Relaxed crystal structures

K2TiF6 (P63mc), relaxed in HSE06:
{"group": "P6_3mc", "cell": {"a": 5.891, "c": 9.478}, "sites": [["K", "2a", 0, 0, 0], ["K", "2b", "1/3", "2/3", 0.2209], ["Ti", "2b", "1/3", "2/3", 0.8301], ["F", "6c", 0.1797, 0.8203, 0.7239], ["F", "6c", 0.4807, 0.5193, 0.9468]]}

K2SiF6 (P63mc), relaxed in HSE06:
{"group": "P6_3mc", "cell": {"a": 5.687, "c": 9.345}, "sites": [["K", "2a", 0, 0, 0], ["K", "2b", "1/3", "2/3", 0.2213], ["Si", "2b", "1/3", "2/3", 0.8371], ["F", "6c", 0.1913, 0.8087, 0.7352], ["F", "6c", 0.4732, 0.5268, 0.9431]]}

Li2SiF6 (P312), relaxed in HSE06:
{"group": "P312", "cell": {"a": 4.831, "c": 4.452}, "sites": [["Si", "1a", 0, 0, 0], ["Li", "1c", "1/3", "2/3", 0], ["Li", "1f", "2/3", "1/3", 0.5], ["F", "6l", 0.2872, 0.2892, 0.2165]]}

Li2SiF6 (P21212), relaxed in HSE06:
{"group": "P2_12_12", "cell": {"a": 4.749, "b": 4.567, "c": 8.24}, "sites": [["Si", "2a", 0, 0, 0.2533], ["Li", "2a", 0, 0, 0.6113], ["Li", "2b", 0, 0.5, 0.9565], ["F", "4c", 0.2833, 0.2231, 0.2451], ["F", "4c", 0.8472, 0.204, 0.3976], ["F", "4c", 0.8444, 0.2051, 0.1043]]}

BaMg2F6 (P-31m), relaxed in HSE06:
{"group": "P-31m", "cell": {"a": 5.309, "c": 5.551}, "sites": [["Ba", "1a", 0, 0, 0], ["Mg", "2d", "1/3", "2/3", 0.5], ["F", "6k", 0.3804, 0, 0.3013]]}

BaF2 (P42/mnm), relaxed in HSE06:
{"group": "P4_2/mnm", "cell": {"a": 5.865, "c": 4.178}, "sites": [["Ba", "2a", 0, 0, 0], ["F", "4f", 0.3117, 0.3117, 0]]}

CaBeF4 (I41/amd), relaxed in HSE06:
{"group": "I4_1/amd", "origin": 2, "cell": {"a": 6.948, "c": 6.053}, "sites": [["Ca", "4a", 0, 0.75, 0.125], ["Be", "4b", 0, 0.25, 0.375], ["F", "16h", 0, 0.0751, 0.2146]]}

Li2SiF6 (R3), relaxed in HSE06:
{"group": "R3", "cell": {"a": 4.886, "c": 13.415}, "sites": [["Si", "3a", 0, 0, 0], ["Li", "3a", 0, 0, 0.3094], ["Li", "3a", 0, 0, 0.5109], ["F", "9b", 0.2544, 0.3084, 0.0699], ["F", "9b", 0.7319, 0.7035, 0.9254]]}

Li2SiF6 (P31c), relaxed in HSE06:
{"group": "P31c", "cell": {"a": 4.858, "c": 9.15}, "sites": [["Si", "2a", 0, 0, 0], ["Li", "2b", "1/3", "2/3", 0.9697], ["Li", "2b", "1/3", "2/3", 0.2697], ["F", "6c", 0.2608, 0.3081, 0.1018], ["F", "6c", 0.727, 0.704, 0.8901]]}
